Relaxed surfaces of YNiGe2 (Cmcm)

Miller indices refer to the conventional cell with roughly a = 4.1 Å, b = 16.7 Å, c = 4.1 Å. A slab's termination, or an adsorbate's site, needn't be the most stable one. Unless it was free, the lattice is the bulk crystal's, which may come from another functional.

A (010) slab with H added as an adsorbate (Ge32HNi16Y16), relaxed in RPBE with the first 32 atoms held:
65
Lattice="0 8.463 0 -8.29 -4.2315 0 0 0 30.7795" pbc="T T F"
Ge -4.145 1.058 6.472
Ge 0 1.058 6.472
Ge -4.145 5.289 6.472
Ge 0 5.289 6.472
Y -6.217 -1.058 7.458
Y -2.072 -1.058 7.458
Y -6.217 3.174 7.458
Y -2.072 3.174 7.458
Ni -4.145 1.058 8.801
Ni 0 1.058 8.801
Ni -4.145 5.289 8.801
Ni 0 5.289 8.801
Ge -4.145 -1.058 9.929
Ge -4.145 3.174 9.929
Ge 0 3.174 9.929
Ge 0 7.405 9.929
Ge -6.217 -3.174 9.977
Ge -6.217 1.058 9.977
Ge -2.072 1.058 9.977
Ge -2.072 5.289 9.977
Ni -6.217 -1.058 11.126
Ni -2.072 -1.058 11.126
Ni -6.217 3.174 11.126
Ni -2.072 3.174 11.126
Y -4.145 1.058 12.358
Y 0 1.058 12.358
Y -4.145 5.289 12.358
Y 0 5.289 12.358
Ge -6.217 -1.058 13.44
Ge -2.072 -1.058 13.44
Ge -6.217 3.174 13.44
Ge -2.072 3.174 13.44
Ge -2.07 1.061 14.85
Ge -2.07 5.286 14.85
Ge -6.219 1.062 14.852
Ge -6.219 5.286 14.852
Y -4.146 3.174 15.946
Y -8.287 -1.058 15.953
Y -4.145 -1.058 15.957
Y -0.004 7.405 15.953
Ni -6.226 1.07 17.164
Ni -2.06 1.07 17.161
Ni -6.226 5.277 17.164
Ni -2.06 5.278 17.161
Ge -6.217 -1.058 18.308
Ge -2.075 -1.058 18.304
Ge -6.235 3.174 18.344
Ge -2.059 3.174 18.336
Ge -8.289 -3.173 18.388
Ge -8.289 1.058 18.388
Ge -4.144 1.063 18.353
Ge -4.144 5.284 18.353
Ni -8.267 -1.058 19.522
Ni -4.144 -1.058 19.471
Ni -4.15 3.174 19.488
Ni -0.025 7.405 19.521
Y -6.196 -3.118 20.823
Y -6.196 1.002 20.823
Y -2.094 1.054 20.803
Y -2.094 5.294 20.803
Ge -4.015 -1.058 21.842
Ge -8.178 3.174 21.837
Ge -4.167 3.174 21.816
Ge -0.166 3.174 21.842
H -5.705 -1.058 22.172

A (010) slab with H added as an adsorbate (Ge32HNi16Y16), relaxed in RPBE with the first 32 atoms held:
65
Lattice="0 8.463 0 -8.29 -4.2315 0 0 0 30.7795" pbc="T T F"
Ge -4.145 1.058 6.472
Ge 0 1.058 6.472
Ge -4.145 5.289 6.472
Ge 0 5.289 6.472
Y -6.217 -1.058 7.458
Y -2.072 -1.058 7.458
Y -6.217 3.174 7.458
Y -2.072 3.174 7.458
Ni -4.145 1.058 8.801
Ni 0 1.058 8.801
Ni -4.145 5.289 8.801
Ni 0 5.289 8.801
Ge -4.145 -1.058 9.929
Ge -4.145 3.174 9.929
Ge 0 3.174 9.929
Ge 0 7.405 9.929
Ge -6.217 -3.174 9.977
Ge -6.217 1.058 9.977
Ge -2.072 1.058 9.977
Ge -2.072 5.289 9.977
Ni -6.217 -1.058 11.126
Ni -2.072 -1.058 11.126
Ni -6.217 3.174 11.126
Ni -2.072 3.174 11.126
Y -4.145 1.058 12.358
Y 0 1.058 12.358
Y -4.145 5.289 12.358
Y 0 5.289 12.358
Ge -6.217 -1.058 13.44
Ge -2.072 -1.058 13.44
Ge -6.217 3.174 13.44
Ge -2.072 3.174 13.44
Ge -6.221 -3.174 14.854
Ge -6.219 1.058 14.851
Ge -2.069 1.058 14.854
Ge -2.071 5.289 14.851
Y -4.145 -1.058 15.945
Y -4.145 3.174 15.945
Y 0 3.172 15.952
Y 0 7.406 15.952
Ni -6.219 1.058 17.163
Ni -2.075 1.058 17.165
Ni -6.215 5.289 17.165
Ni -2.071 5.289 17.163
Ge -6.218 -1.056 18.321
Ge -6.218 3.172 18.321
Ge -2.072 3.175 18.321
Ge -2.072 7.403 18.321
Ge -4.146 1.058 18.369
Ge 0 1.058 18.367
Ge -4.144 5.289 18.369
Ge 0 5.289 18.382
Ni -4.145 -1.058 19.503
Ni -4.145 3.174 19.503
Ni 0 3.172 19.504
Ni 0 7.407 19.504
Y -6.231 -3.174 20.802
Y -6.18 1.058 20.822
Y -2.059 1.058 20.802
Y -2.11 5.289 20.822
Ge -4.145 -1.058 21.839
Ge -4.145 3.174 21.839
Ge 0 3.204 21.846
Ge 0 7.375 21.846
H 0 1.058 22.048

A (010) slab with H added as an adsorbate (Ge32HNi16Y16), relaxed in RPBE with the first 32 atoms held:
65
Lattice="0 8.463 0 -8.29 -4.2315 0 0 0 30.7795" pbc="T T F"
Ge -4.145 1.058 6.472
Ge 0 1.058 6.472
Ge -4.145 5.289 6.472
Ge 0 5.289 6.472
Y -6.217 -1.058 7.458
Y -2.072 -1.058 7.458
Y -6.217 3.174 7.458
Y -2.072 3.174 7.458
Ni -4.145 1.058 8.801
Ni 0 1.058 8.801
Ni -4.145 5.289 8.801
Ni 0 5.289 8.801
Ge -4.145 -1.058 9.929
Ge -4.145 3.174 9.929
Ge 0 3.174 9.929
Ge 0 7.405 9.929
Ge -6.217 -3.174 9.977
Ge -6.217 1.058 9.977
Ge -2.072 1.058 9.977
Ge -2.072 5.289 9.977
Ni -6.217 -1.058 11.126
Ni -2.072 -1.058 11.126
Ni -6.217 3.174 11.126
Ni -2.072 3.174 11.126
Y -4.145 1.058 12.358
Y 0 1.058 12.358
Y -4.145 5.289 12.358
Y 0 5.289 12.358
Ge -6.217 -1.058 13.44
Ge -2.072 -1.058 13.44
Ge -6.217 3.174 13.44
Ge -2.072 3.174 13.44
Ge -6.216 1.06 14.857
Ge -2.074 1.055 14.857
Ge -6.216 5.287 14.857
Ge -2.074 5.292 14.857
Y -4.15 -1.058 15.947
Y -4.14 3.174 15.947
Y 0 3.174 15.906
Y 0 7.405 15.949
Ni -6.242 -3.145 17.172
Ni -6.242 1.029 17.172
Ni -2.048 1.087 17.172
Ni -2.048 5.26 17.172
Ge -4.145 1.058 18.346
Ge -6.221 3.174 18.293
Ge -4.145 5.289 18.346
Ge -2.069 7.405 18.293
Ge -6.283 -1.058 18.389
Ge 0 1.111 18.439
Ge -2.007 3.174 18.389
Ge 0 5.236 18.439
Ni -4.154 -1.058 19.451
Ni -4.136 3.174 19.451
Ni 0 7.405 19.467
Ni 0 3.174 19.75
Y -2.103 1.006 20.811
Y -6.187 1.109 20.811
Y -6.187 5.238 20.811
Y -2.103 5.341 20.811
Ge -4.221 -1.058 21.798
Ge -4.069 3.174 21.798
Ge 0 7.405 21.816
Ge 0 3.174 22.034
H 0 3.174 23.591
